Relaxed point defects in Ho2TeSiO4 (Pbcm)

Each is one defect in a periodic cell, named by the atoms that it adds and removes. Nearby atoms may have rearranged, and its site needn't be the most stable one. Unless it was free, the lattice is the bulk crystal's, which may come from another functional.

One O vacancy (Ho32O63Si16Te16, charge +2), loosely relaxed in r2SCAN:
127
Lattice="0 6.9335 -10.9916 0 6.9335 10.9916 12.1403 6.9335 0" pbc="T T T"
Ho 0.46 7.068 -8.25
Te 3.033 8.821 -8.307
Ho 5.513 10.589 -8.22
Te 9.616 13.146 -8.236
O 0.285 5.253 -6.782
O 5.814 8.716 -6.792
O 6.412 12.224 -6.795
O 11.848 15.723 -6.848
O 4.429 10.871 -5.887
O 1.648 7.399 -5.827
O 10.43 10.884 -5.821
O 7.742 14.352 -5.842
Si 0.721 8.698 -5.546
Si 6.801 8.652 -5.48
Si 5.383 12.137 -5.506
Si 11.422 12.125 -5.482
Ho 9.79 15.625 -5.473
Ho 2.322 5.276 -5.355
Ho 8.422 12.154 -5.45
Ho 3.76 8.745 -5.331
O 1.739 9.947 -5.322
O 4.38 6.48 -5.189
O 7.757 9.918 -5.124
O 10.484 13.406 -5.125
O 0.299 5.108 -4.177
O 5.78 8.568 -4.178
O 6.393 12.047 -4.199
O 11.85 15.582 -4.237
Ho 0.627 3.259 -2.759
Te 3.6 11.037 -2.776
Ho 5.447 13.67 -2.755
Te 3.595 4.109 -2.72
Ho 5.436 6.714 -2.709
Te 2.462 7.57 -2.729
Te 8.552 7.62 -2.737
Ho 0.629 10.189 -2.722
Ho 6.748 10.2 -2.727
Te 9.665 11.087 -2.72
Ho 11.463 13.67 -2.746
Te 8.553 14.546 -2.747
O 0.319 5.117 -1.294
O 6.387 5.124 -1.277
O 5.737 8.585 -1.294
O 11.818 8.639 -1.285
O 0.29 12.05 -1.325
O 6.386 12.101 -1.278
O 5.774 15.516 -1.302
O 11.803 15.521 -1.291
O 10.469 6.476 -0.362
O 1.646 9.945 -0.375
O 7.709 9.941 -0.352
O 7.743 16.856 -0.394
O 4.4 6.462 -0.332
O 4.368 13.43 -0.306
O 10.476 13.395 -0.346
Ho 3.738 15.709 -0.276
O 1.692 3.017 -0.247
Ho 2.314 12.219 -0.157
Ho 2.344 5.281 -0.07
Si 0.695 1.756 0.021
Si 5.373 5.205 0.029
Ho 8.415 5.211 -0.021
Si 0.673 8.696 0.013
Ho 3.714 8.744 -0.049
Si 6.755 8.671 0.007
Ho 9.772 8.703 -0.037
Si 11.442 12.133 0.008
Si 5.362 12.181 0.018
Ho 8.417 12.193 -0.027
Ho 9.733 15.623 -0.03
Si 11.415 19.066 -0.018
Si 6.699 15.658 0.153
O 4.405 10.909 0.331
O 1.621 14.324 0.283
O 10.431 17.821 0.331
O 4.416 3.936 0.39
O 7.736 7.426 0.359
O 1.666 7.463 0.408
O 10.456 10.892 0.379
O 7.738 14.369 0.383
O 0.328 5.262 1.306
O 6.404 5.294 1.314
O 5.73 8.743 1.303
O 11.835 8.787 1.331
O 0.283 12.19 1.28
O 6.364 12.263 1.333
O 11.81 15.715 1.317
Te 3.488 6.047 2.748
Ho 0.622 7.113 2.747
Te 8.551 9.679 2.748
Te 2.579 9.828 2.744
Ho 11.383 10.618 2.74
Te 3.248 12.816 2.742
Te 8.53 16.644 2.731
Ho 11.432 17.528 2.734
Ho 6.722 7.12 2.756
Ho 5.557 10.56 2.756
Te 9.684 13.184 2.763
Ho 6.865 14.061 2.769
O 0.333 5.255 4.184
O 5.744 8.74 4.207
O 6.383 12.253 4.186
O 11.817 15.721 4.176
O 1.671 7.459 5.073
O 10.465 10.882 5.122
O 4.413 10.899 5.158
O 7.79 14.34 5.159
Si 0.693 8.7 5.474
Ho 3.73 8.73 5.536
Si 6.768 8.669 5.508
Ho 8.434 12.144 5.54
Si 11.459 12.118 5.489
Si 5.376 12.161 5.497
Ho 9.793 15.611 5.504
Ho 2.358 5.267 5.556
O 4.412 6.463 5.83
O 7.739 9.929 5.848
O 1.666 9.946 5.857
O 10.505 13.383 5.865
O 0.338 5.086 6.786
O 5.747 8.589 6.804
O 6.391 12.083 6.797
O 11.813 15.531 6.773
Te 2.451 7.563 8.193
Te 9.664 11.084 8.228
Ho 11.459 13.666 8.228
Ho 6.762 10.172 8.307

One O vacancy (Ho32O63Si16Te16, charge +1, atomic moments summing to 0.6 μB), loosely relaxed in r2SCAN:
127
Lattice="0 6.9335 -10.9916 0 6.9335 10.9916 12.1403 6.9335 0" pbc="T T T"
Te 2.716 9.395 -8.289
Ho 0.56 7.097 -8.246
Ho 5.493 10.607 -8.215
Te 9.645 13.154 -8.233
O 0.321 5.271 -6.794
O 5.764 8.725 -6.805
O 6.407 12.223 -6.787
O 11.834 15.704 -6.817
O 1.662 7.41 -5.838
O 4.427 10.873 -5.848
O 10.46 10.879 -5.849
O 7.735 14.347 -5.849
Ho 2.347 5.225 -5.466
Si 0.705 8.682 -5.511
Si 6.775 8.66 -5.499
Si 5.385 12.138 -5.488
Ho 8.43 12.15 -5.462
Si 11.445 12.125 -5.495
Ho 9.786 15.609 -5.49
Ho 3.737 8.705 -5.405
O 1.7 9.933 -5.204
O 4.406 6.456 -5.131
O 7.742 9.92 -5.148
O 10.488 13.392 -5.133
O 0.325 5.108 -4.197
O 5.76 8.579 -4.196
O 6.402 12.053 -4.189
O 11.826 15.544 -4.212
Ho 0.644 3.259 -2.757
Te 8.545 7.614 -2.753
Ho 11.469 13.666 -2.756
Te 3.595 4.126 -2.741
Ho 5.424 6.716 -2.739
Te 2.47 7.587 -2.735
Ho 0.649 10.191 -2.727
Ho 6.74 10.195 -2.736
Te 3.598 11.067 -2.743
Te 9.661 11.092 -2.739
Ho 5.436 13.673 -2.728
Te 8.547 14.527 -2.749
O 0.316 5.127 -1.304
O 6.399 5.134 -1.284
O 5.735 8.582 -1.296
O 11.805 8.596 -1.304
O 0.319 12.056 -1.305
O 6.398 12.065 -1.284
O 5.756 15.52 -1.285
O 11.801 15.512 -1.3
O 10.469 6.462 -0.356
O 1.643 9.928 -0.367
O 7.72 9.926 -0.36
O 4.393 13.406 -0.36
O 7.73 16.851 -0.383
O 1.657 3.005 -0.348
O 4.397 6.458 -0.336
O 10.469 13.389 -0.346
Ho 3.718 15.675 -0.206
Ho 2.346 5.259 -0.074
Si 0.686 1.739 -0.007
Si 5.381 5.207 0.016
Ho 8.424 5.198 0.002
Si 0.669 8.674 0.005
Ho 3.704 8.71 -0.031
Si 6.754 8.667 0.004
Ho 9.771 8.685 -0.026
Si 11.444 12.133 0.003
Ho 2.341 12.169 -0.036
Si 5.374 12.158 0.01
Ho 8.42 12.172 -0.014
Ho 9.733 15.611 -0.031
Si 11.439 19.071 -0.007
Si 6.683 15.653 0.166
O 1.655 14.344 0.305
O 4.429 3.932 0.354
O 1.659 7.432 0.376
O 7.735 7.418 0.357
O 4.396 10.907 0.368
O 10.465 10.883 0.363
O 7.721 14.36 0.38
O 10.466 17.817 0.357
O 0.336 5.26 1.295
O 6.403 5.296 1.311
O 5.731 8.745 1.302
O 11.823 8.762 1.303
O 0.317 12.216 1.292
O 6.386 12.225 1.317
O 11.798 15.687 1.305
Ho 0.661 7.129 2.747
Te 2.505 9.747 2.742
Te 8.548 9.693 2.743
Ho 11.438 10.603 2.738
Te 3.518 13.209 2.742
Te 8.524 16.639 2.726
Ho 11.463 17.523 2.731
Te 3.519 6.076 2.75
Ho 6.737 7.135 2.757
Ho 5.455 10.577 2.752
Te 9.679 13.164 2.763
Ho 6.81 14.032 2.77
O 0.342 5.248 4.194
O 5.741 8.746 4.207
O 6.397 12.217 4.2
O 11.807 15.695 4.185
O 1.66 7.427 5.106
O 4.399 10.897 5.129
O 10.47 10.873 5.139
O 7.753 14.34 5.137
Si 0.687 8.679 5.482
Ho 3.718 8.698 5.516
Si 6.765 8.669 5.508
Si 5.384 12.137 5.507
Ho 8.433 12.129 5.533
Si 11.459 12.117 5.491
Ho 9.787 15.601 5.494
Ho 2.359 5.246 5.564
O 4.409 6.461 5.839
O 1.664 9.929 5.849
O 7.75 9.917 5.847
O 10.495 13.378 5.86
O 0.331 5.099 6.796
O 5.745 8.589 6.804
O 6.401 12.046 6.803
O 11.809 15.522 6.781
Te 2.461 7.58 8.198
Te 9.669 11.089 8.249
Ho 11.464 13.66 8.233
Ho 6.752 10.169 8.319

One Te vacancy (Ho32O64Si16Te15, charge +2), loosely relaxed in r2SCAN:
127
Lattice="0 6.9335 -10.9916 0 6.9335 10.9916 12.1403 6.9335 0" pbc="T T T"
Ho 0.53 7.079 -8.244
Ho 5.56 10.575 -8.247
Te 9.661 13.163 -8.245
O 11.874 15.749 -6.886
O 0.329 5.261 -6.81
O 5.771 8.742 -6.789
O 6.404 12.217 -6.811
O 1.637 7.412 -5.879
O 4.435 10.825 -5.897
O 7.731 14.343 -5.869
O 10.467 10.893 -5.846
Si 0.729 8.722 -5.573
Ho 2.349 5.229 -5.503
Si 6.78 8.66 -5.483
O 1.811 9.93 -5.491
Si 5.37 12.108 -5.523
Si 11.45 12.141 -5.508
Ho 8.424 12.15 -5.47
Ho 9.786 15.624 -5.489
Ho 3.753 8.656 -5.426
O 4.395 6.448 -5.112
O 7.745 9.92 -5.129
O 10.516 13.424 -5.142
O 11.873 15.64 -4.259
O 0.335 5.127 -4.214
O 5.756 8.567 -4.187
O 6.38 12.039 -4.214
Ho 0.618 3.271 -2.837
Te 3.581 4.115 -2.75
Te 2.459 7.632 -2.768
Te 3.574 11.048 -2.757
Te 9.662 11.092 -2.755
Ho 5.41 13.641 -2.773
Ho 11.482 13.666 -2.766
Te 8.558 14.563 -2.776
Ho 5.408 6.707 -2.731
Te 8.561 7.632 -2.727
Ho 0.616 10.204 -2.659
Ho 6.737 10.186 -2.745
O 0.326 5.056 -1.302
O 6.38 5.104 -1.289
O 5.732 8.574 -1.295
O 6.392 12.044 -1.299
O 0.334 12.066 -1.287
O 5.756 15.502 -1.316
O 11.809 15.507 -1.291
O 11.87 8.702 -1.243
O 10.509 6.491 -0.356
O 1.644 9.928 -0.355
O 7.721 9.918 -0.354
O 4.394 13.382 -0.389
O 10.483 13.376 -0.382
O 7.746 16.853 -0.372
O 4.391 6.435 -0.319
Ho 2.345 5.23 -0.072
Ho 3.751 15.593 -0.082
O 1.806 3 -0.023
Si 5.37 5.175 0.019
Ho 8.424 5.217 -0.031
Si 0.686 8.662 0.014
Ho 3.707 8.699 -0.045
Si 6.752 8.658 0.005
Ho 9.784 8.691 -0.013
Si 5.375 12.145 -0.003
Ho 8.422 12.139 -0.012
Si 11.439 12.113 -0.011
Ho 2.351 12.165 0.002
Si 6.779 15.595 -0.018
Ho 9.783 15.599 -0.017
Si 11.449 19.078 0.007
Si 0.729 1.787 0.07
O 7.753 14.341 0.331
O 10.47 17.827 0.347
O 4.431 3.894 0.392
O 1.673 7.418 0.359
O 7.731 7.411 0.368
O 4.377 10.92 0.4
O 10.44 10.88 0.367
O 1.645 14.349 0.373
O 0.297 5.261 1.299
O 6.404 5.283 1.307
O 5.718 8.736 1.298
O 0.33 12.2 1.308
O 6.376 12.236 1.306
O 5.769 15.677 1.286
O 11.804 15.676 1.303
O 11.877 8.814 1.383
Te 3.398 5.837 2.744
Ho 0.643 7.103 2.747
Ho 6.734 7.128 2.744
Te 2.538 9.69 2.744
Te 8.512 9.705 2.747
Ho 5.415 10.601 2.746
Ho 11.34 10.653 2.744
Te 9.644 13.196 2.747
Te 3.532 13.608 2.747
Ho 6.756 14.067 2.744
Te 8.568 16.621 2.747
Ho 11.471 17.507 2.743
O 0.297 5.257 4.19
O 5.718 8.733 4.19
O 6.377 12.237 4.183
O 11.804 15.679 4.187
O 1.668 7.416 5.128
O 4.381 10.919 5.087
O 10.44 10.879 5.124
O 7.755 14.34 5.161
Si 0.686 8.664 5.476
Ho 3.708 8.697 5.529
Si 6.751 8.656 5.484
Si 5.376 12.145 5.492
Ho 8.422 12.138 5.502
Si 11.441 12.11 5.502
Ho 9.784 15.599 5.506
Ho 2.346 5.226 5.555
O 4.39 6.433 5.807
O 1.647 9.927 5.842
O 7.718 9.917 5.845
O 10.489 13.375 5.876
O 0.33 5.05 6.791
O 5.731 8.571 6.783
O 6.393 12.044 6.788
O 11.809 15.511 6.782
Ho 6.739 10.185 8.23
Te 9.665 11.096 8.248
Te 2.458 7.622 8.25
Ho 11.482 13.666 8.252

One Te vacancy (Ho32O64Si16Te15, charge +1, atomic moments summing to 0.5 μB), relaxed in r2SCAN:
127
Lattice="0 6.9335 -10.9916 0 6.9335 10.9916 12.1403 6.9335 0" pbc="T T T"
Ho 0.619 7.111 -8.246
Ho 5.424 10.562 -8.247
Te 9.669 13.187 -8.243
O 11.86 15.752 -6.882
O 0.332 5.275 -6.806
O 5.767 8.731 -6.802
O 6.392 12.224 -6.805
O 1.66 7.441 -5.953
O 4.418 10.85 -5.889
O 10.473 10.892 -5.851
O 7.733 14.341 -5.856
Si 0.728 8.727 -5.58
Ho 3.739 8.652 -5.579
Ho 2.359 5.218 -5.504
Si 6.771 8.658 -5.491
Si 5.37 12.121 -5.513
Ho 8.418 12.137 -5.498
Si 11.451 12.144 -5.509
Ho 9.785 15.611 -5.505
O 1.784 9.947 -5.434
O 4.405 6.447 -5.138
O 7.738 9.918 -5.139
O 10.506 13.418 -5.142
O 11.87 15.61 -4.267
O 0.335 5.13 -4.214
O 5.741 8.575 -4.205
O 6.383 12.042 -4.207
Ho 0.632 3.274 -2.815
Te 3.574 4.143 -2.757
Ho 5.396 6.722 -2.757
Te 2.459 7.642 -2.808
Ho 6.726 10.191 -2.758
Te 9.659 11.106 -2.759
Ho 11.485 13.67 -2.767
Te 8.56 14.571 -2.763
Te 8.559 7.634 -2.738
Ho 0.632 10.207 -2.684
Te 3.572 11.079 -2.75
Ho 5.395 13.655 -2.746
O 0.329 5.068 -1.303
O 6.383 5.109 -1.295
O 5.736 8.575 -1.305
O 6.394 12.045 -1.303
O 0.334 12.067 -1.288
O 5.74 15.51 -1.297
O 11.806 15.517 -1.301
O 11.868 8.675 -1.236
O 10.502 6.485 -0.356
O 1.648 9.925 -0.363
O 7.725 9.916 -0.356
O 4.403 13.379 -0.364
O 10.49 13.381 -0.374
O 7.739 16.853 -0.362
O 4.389 6.442 -0.346
O 1.781 3.014 -0.076
Ho 2.356 5.221 -0.052
Si 5.37 5.187 0.009
Ho 8.418 5.206 -0.004
Si 0.684 8.663 0.002
Ho 3.708 8.686 -0.047
Si 6.753 8.657 -0.002
Ho 9.784 8.68 0.002
Si 5.38 12.131 -0.001
Ho 8.424 12.135 -0.014
Si 11.447 12.118 -0.009
Ho 2.359 12.152 0.002
Si 6.771 15.593 -0.011
Ho 9.781 15.6 -0.006
Si 11.45 19.08 0.008
Si 0.727 1.792 0.076
Ho 3.739 15.585 0.076
O 1.666 7.412 0.333
O 7.751 14.342 0.338
O 4.416 3.917 0.384
O 7.734 7.41 0.355
O 4.393 10.889 0.371
O 10.447 10.883 0.361
O 1.662 14.375 0.449
O 10.472 17.827 0.351
O 0.311 5.259 1.299
O 6.392 5.29 1.301
O 5.719 8.729 1.289
O 0.332 12.211 1.304
O 6.398 12.215 1.296
O 5.766 15.665 1.299
O 11.804 15.677 1.294
O 11.861 8.818 1.379
Te 3.455 5.992 2.747
Ho 0.644 7.112 2.746
Ho 6.712 7.117 2.744
Te 2.501 9.664 2.743
Te 8.518 9.7 2.747
Ho 5.399 10.599 2.745
Ho 11.361 10.644 2.744
Te 9.653 13.188 2.746
Te 3.58 13.311 2.745
Ho 6.752 14.062 2.744
Te 8.552 16.642 2.747
Ho 11.474 17.525 2.744
O 0.311 5.257 4.189
O 5.719 8.728 4.2
O 6.398 12.217 4.192
O 11.805 15.679 4.194
O 4.395 10.89 5.116
O 10.448 10.882 5.128
O 1.663 7.412 5.155
O 7.75 14.34 5.153
Ho 2.356 5.221 5.54
Si 0.684 8.665 5.487
Ho 3.708 8.687 5.534
Si 6.752 8.655 5.491
Si 5.381 12.132 5.489
Ho 8.424 12.133 5.502
Si 11.448 12.115 5.498
Ho 9.783 15.598 5.495
O 4.39 6.442 5.834
O 1.65 9.926 5.85
O 7.724 9.914 5.847
O 10.494 13.38 5.866
O 0.331 5.064 6.792
O 5.735 8.573 6.794
O 6.395 12.045 6.791
O 11.806 15.519 6.79
Ho 6.726 10.191 8.244
Te 9.659 11.104 8.249
Te 2.463 7.644 8.296
Ho 11.486 13.67 8.253

One Ho vacancy (Ho31O64Si16Te16, charge -3), relaxed in r2SCAN:
127
Lattice="0 6.9335 -10.9916 0 6.9335 10.9916 12.1403 6.9335 0" pbc="T T T"
Te 2.498 9.693 -8.245
Ho 5.36 10.614 -8.244
Te 9.661 13.194 -8.245
O 5.737 8.763 -6.799
O 6.384 12.219 -6.795
O 0.332 5.08 -6.689
O 11.767 15.8 -6.685
O 4.402 10.879 -5.844
O 10.388 10.874 -5.762
O 7.735 14.345 -5.844
O 1.717 7.388 -5.664
Ho 2.308 5.202 -5.635
Si 0.701 8.63 -5.499
Ho 3.681 8.612 -5.53
Si 6.745 8.677 -5.498
Si 5.373 12.136 -5.493
Ho 8.426 12.133 -5.52
Ho 9.826 15.592 -5.515
Si 11.436 12.087 -5.444
O 4.436 6.463 -5.13
O 1.681 9.899 -5.118
O 7.712 9.933 -5.142
O 10.489 13.377 -5.12
O 5.734 8.592 -4.197
O 6.391 12.064 -4.196
O 11.84 15.496 -4.157
O 0.3 5.092 -4.128
Te 3.585 4.201 -2.776
Ho 5.393 6.74 -2.763
Te 8.553 7.663 -2.764
Ho 0.681 10.192 -2.77
Ho 6.723 10.208 -2.753
Ho 0.68 3.259 -2.729
Te 2.52 7.676 -2.672
Te 3.586 11.137 -2.725
Te 9.618 11.133 -2.729
Ho 5.392 13.674 -2.736
Ho 11.49 13.669 -2.742
Te 8.553 14.596 -2.734
O 0.299 12.026 -1.371
O 0.325 5.106 -1.281
O 6.39 5.13 -1.303
O 5.742 8.586 -1.296
O 11.839 8.563 -1.342
O 6.395 12.045 -1.306
O 5.734 15.526 -1.301
O 11.813 15.541 -1.292
O 1.683 2.964 -0.38
O 10.488 6.444 -0.378
O 7.732 9.927 -0.355
O 4.434 13.395 -0.369
O 7.714 16.867 -0.355
O 4.398 6.456 -0.34
O 1.688 9.905 -0.343
O 10.502 13.419 -0.344
Si 11.435 19.02 -0.056
Si 0.701 1.695 0
Ho 2.349 5.153 0.032
Si 5.372 5.201 -0.006
Ho 8.426 5.201 0.021
Si 0.688 8.674 0.009
Ho 3.711 8.659 0.021
Si 6.766 8.671 -0.002
Ho 9.825 8.659 0.018
Si 5.383 12.133 0
Ho 8.429 12.137 -0.011
Si 11.441 12.135 0.011
Ho 3.681 15.543 0.033
Si 6.745 15.612 0
Ho 9.78 15.607 0.03
Ho 2.309 12.132 0.138
O 1.718 14.319 0.165
O 4.401 3.944 0.344
O 7.736 7.413 0.345
O 10.407 10.922 0.308
O 10.386 17.808 0.263
O 1.63 7.401 0.394
O 4.422 10.878 0.377
O 7.723 14.36 0.358
O 11.768 8.865 1.186
O 0.331 12.012 1.189
O 0.326 5.25 1.303
O 6.384 5.284 1.295
O 5.752 8.749 1.298
O 6.43 12.21 1.279
O 5.738 15.696 1.301
O 11.806 15.713 1.3
Te 3.59 6.271 2.746
Ho 0.638 7.14 2.747
Ho 6.759 7.133 2.746
Te 2.506 9.723 2.745
Te 8.549 9.714 2.748
Ho 11.557 10.459 2.747
Ho 5.418 10.636 2.747
Te 3.63 13.232 2.747
Te 9.664 13.164 2.747
Ho 6.715 14.071 2.746
Te 8.554 16.641 2.748
Ho 11.536 17.643 2.747
O 0.327 5.25 4.19
O 5.751 8.749 4.195
O 6.43 12.21 4.214
O 11.805 15.715 4.192
O 1.629 7.403 5.097
O 4.422 10.879 5.115
O 7.721 14.358 5.136
O 10.409 10.922 5.184
Ho 2.348 5.156 5.461
Si 0.687 8.676 5.483
Ho 3.711 8.662 5.472
Si 6.765 8.669 5.495
Si 5.383 12.134 5.493
Ho 8.429 12.134 5.503
Si 11.441 12.135 5.482
Ho 9.78 15.606 5.465
O 4.399 6.458 5.832
O 1.688 9.907 5.835
O 7.73 9.925 5.849
O 10.504 13.419 5.838
O 0.326 5.106 6.774
O 5.742 8.585 6.79
O 6.396 12.045 6.799
O 11.813 15.542 6.784
Te 2.518 7.673 8.163
Ho 6.725 10.207 8.244
Te 9.616 11.132 8.221
Ho 11.489 13.669 8.233

One Ho vacancy (Ho31O64Si16Te16, charge -2, atomic moments summing to 0.6 μB), loosely relaxed in r2SCAN:
127
Lattice="0 6.9335 -10.9916 0 6.9335 10.9916 12.1403 6.9335 0" pbc="T T T"
Te 2.599 9.459 -8.245
Ho 5.435 10.561 -8.244
Te 9.657 13.207 -8.244
O 5.746 8.754 -6.78
O 6.378 12.203 -6.799
O 0.343 5.089 -6.692
O 11.79 15.813 -6.689
O 7.728 14.338 -5.855
O 4.389 10.875 -5.807
O 10.393 10.877 -5.766
Ho 2.295 5.238 -5.602
O 1.728 7.416 -5.648
Si 0.706 8.653 -5.486
Si 6.759 8.67 -5.486
Si 5.367 12.132 -5.497
Ho 8.43 12.134 -5.517
Si 11.438 12.093 -5.454
Ho 9.828 15.59 -5.529
Ho 3.696 8.673 -5.413
O 4.43 6.48 -5.123
O 1.687 9.925 -5.11
O 7.721 9.93 -5.135
O 10.493 13.383 -5.125
O 5.751 8.589 -4.178
O 6.387 12.064 -4.198
O 11.836 15.511 -4.153
O 0.3 5.103 -4.133
Te 3.594 4.168 -2.802
Ho 5.412 6.73 -2.755
Ho 0.665 10.188 -2.751
Te 8.553 14.586 -2.751
Ho 0.666 3.255 -2.748
Te 2.504 7.617 -2.652
Te 8.552 7.654 -2.748
Ho 6.741 10.207 -2.741
Te 3.594 11.103 -2.697
Te 9.623 11.134 -2.734
Ho 5.411 13.663 -2.744
Ho 11.473 13.671 -2.749
O 0.299 12.036 -1.366
O 0.309 5.109 -1.299
O 6.386 5.13 -1.301
O 5.743 8.589 -1.292
O 11.835 8.579 -1.346
O 6.397 12.048 -1.291
O 5.752 15.523 -1.32
O 11.813 15.538 -1.286
O 1.688 2.991 -0.388
O 10.492 6.45 -0.373
O 4.428 13.413 -0.376
O 7.723 16.864 -0.362
O 4.402 6.466 -0.324
O 1.68 9.915 -0.346
O 7.727 9.923 -0.345
O 10.498 13.413 -0.343
Ho 2.34 5.232 -0.087
Ho 3.696 15.606 -0.085
Si 0.705 1.719 -0.013
Si 5.367 5.197 -0.003
Ho 8.43 5.202 0.016
Si 0.685 8.682 0.018
Ho 3.713 8.709 -0.022
Si 6.764 8.664 0.007
Ho 9.827 8.656 0.032
Ho 8.43 12.135 -0.003
Si 11.434 12.125 0.007
Si 5.378 12.156 0.007
Si 6.76 15.605 -0.012
Ho 9.784 15.608 0.023
Si 11.437 19.026 -0.045
Ho 2.294 12.17 0.105
O 1.728 14.349 0.148
O 4.387 3.941 0.306
O 10.398 10.915 0.307
O 7.735 14.354 0.347
O 10.391 17.811 0.267
O 1.635 7.413 0.4
O 7.729 7.406 0.357
O 4.408 10.915 0.415
O 11.79 8.88 1.191
O 0.342 12.021 1.193
O 0.331 5.225 1.289
O 6.378 5.268 1.299
O 5.739 8.738 1.302
O 6.406 12.234 1.3
O 5.746 15.688 1.282
O 11.805 15.716 1.308
Te 3.482 6.034 2.747
Ho 0.627 7.117 2.747
Ho 6.762 7.11 2.746
Te 2.533 9.677 2.747
Te 8.548 9.701 2.749
Ho 11.538 10.457 2.747
Ho 5.435 10.61 2.747
Te 9.671 13.151 2.747
Te 3.52 13.327 2.748
Ho 6.732 14.075 2.747
Te 8.566 16.642 2.748
Ho 11.547 17.646 2.747
O 0.331 5.226 4.204
O 5.738 8.737 4.191
O 6.406 12.234 4.192
O 11.804 15.717 4.183
O 1.634 7.414 5.091
O 4.409 10.915 5.077
O 7.734 14.352 5.148
O 10.4 10.915 5.185
Si 0.685 8.683 5.474
Ho 3.712 8.71 5.515
Si 6.763 8.662 5.486
Ho 8.429 12.133 5.494
Si 11.435 12.125 5.486
Si 5.378 12.157 5.485
Ho 9.785 15.608 5.471
Ho 2.34 5.233 5.58
O 4.403 6.467 5.817
O 1.679 9.917 5.837
O 7.725 9.922 5.84
O 10.5 13.414 5.837
O 0.309 5.109 6.792
O 5.743 8.587 6.786
O 6.397 12.049 6.783
O 11.813 15.539 6.778
Te 2.503 7.621 8.145
Ho 6.74 10.206 8.232
Te 9.623 11.132 8.225
Ho 11.474 13.671 8.241

One Si vacancy (Ho32O64Si15Te16, charge -4), loosely relaxed in r2SCAN:
127
Lattice="0 6.9335 -10.9916 0 6.9335 10.9916 12.1403 6.9335 0" pbc="T T T"
Ho 0.641 7.252 -8.649
Ho 5.379 10.596 -8.295
Te 2.447 9.75 -8.225
Te 9.625 13.121 -8.224
O 0.337 5.256 -6.796
O 5.742 8.778 -6.799
O 6.389 12.214 -6.794
O 11.819 15.683 -6.742
O 4.39 10.885 -5.849
O 10.479 10.88 -5.837
O 7.746 14.339 -5.841
O 1.729 7.413 -5.743
Ho 2.336 5.202 -5.496
Si 0.712 8.645 -5.485
Ho 3.714 8.652 -5.501
Si 6.764 8.683 -5.506
Si 5.371 12.135 -5.497
Ho 8.431 12.133 -5.497
Si 11.472 12.134 -5.496
Ho 9.813 15.598 -5.514
O 7.746 9.929 -5.151
O 10.479 13.388 -5.155
O 4.459 6.469 -5.119
O 1.675 9.914 -5.114
O 0.337 5.145 -4.196
O 5.743 8.614 -4.21
O 6.389 12.055 -4.2
O 11.832 15.506 -4.175
Te 3.642 4.192 -2.829
Ho 5.432 6.732 -2.765
Te 8.504 7.607 -2.777
Te 9.625 11.143 -2.77
Ho 11.489 13.654 -2.777
Te 2.51 7.634 -2.71
Ho 0.672 10.202 -2.747
Ho 6.753 10.199 -2.728
Te 3.6 11.099 -2.744
Ho 5.378 13.673 -2.698
Te 8.557 14.581 -2.747
Ho 0.641 3.151 -2.346
O 11.545 8.591 -1.536
O 6.421 5.129 -1.299
O 0.299 5.224 -1.28
O 5.77 8.593 -1.292
O 0.322 12.018 -1.321
O 6.414 12.047 -1.298
O 5.718 15.513 -1.329
O 11.802 15.51 -1.3
O 1.791 3.169 -0.493
O 4.445 6.474 -0.368
O 1.654 9.912 -0.374
O 7.751 9.937 -0.366
O 4.427 13.366 -0.375
O 10.476 6.401 -0.338
O 10.436 13.425 -0.314
O 7.68 16.85 -0.345
Ho 2.378 5.16 -0.034
Si 5.396 5.208 -0.006
Ho 8.434 5.224 -0.013
Si 0.68 8.667 -0.001
Ho 3.729 8.667 0
Si 6.813 8.668 0
Ho 10.07 8.667 0
Si 5.396 12.127 0.004
Ho 8.433 12.112 0.012
Ho 2.378 12.175 0.034
Si 11.447 12.196 0.03
Ho 3.302 15.601 -0.002
Si 6.676 15.601 0
Ho 9.735 15.601 -0.001
Si 11.448 19.006 -0.031
O 10.476 10.934 0.337
O 7.68 14.352 0.345
O 10.436 17.777 0.314
O 4.428 3.969 0.372
O 1.653 7.422 0.372
O 7.752 7.4 0.366
O 4.444 10.861 0.366
O 1.791 14.166 0.491
O 0.322 5.317 1.32
O 6.414 5.289 1.296
O 5.771 8.743 1.292
O 0.3 12.111 1.28
O 6.421 12.206 1.297
O 5.718 15.688 1.329
O 11.802 15.692 1.298
O 11.544 8.744 1.535
Te 3.602 6.236 2.74
Ho 0.671 7.134 2.747
Ho 6.754 7.138 2.727
Te 2.51 9.706 2.709
Ho 11.462 10.525 2.692
Ho 6.718 14.081 2.734
Te 8.554 16.628 2.747
Te 8.505 9.731 2.777
Ho 5.433 10.604 2.764
Te 3.642 13.143 2.828
Te 9.647 13.163 2.754
Ho 11.489 17.548 2.775
O 0.336 5.297 4.208
O 5.741 8.721 4.209
O 6.437 12.22 4.206
O 11.831 15.697 4.172
O 1.674 7.423 5.111
O 4.459 10.868 5.117
O 7.726 14.361 5.117
O 10.468 10.882 5.164
Ho 2.343 5.202 5.496
Si 0.711 8.692 5.483
Ho 3.713 8.686 5.501
Si 6.763 8.651 5.505
Si 5.405 12.135 5.495
Ho 8.437 12.133 5.494
Si 11.454 12.134 5.496
Ho 9.812 15.602 5.511
O 1.728 9.924 5.739
O 4.391 6.452 5.845
O 10.468 13.386 5.829
O 7.726 9.907 5.874
O 11.818 15.521 6.74
O 0.336 5.104 6.784
O 5.741 8.557 6.798
O 6.437 12.049 6.783
Te 2.446 7.59 8.219
Te 9.646 11.096 8.238
Ho 6.716 10.189 8.256
Ho 11.463 13.744 8.299
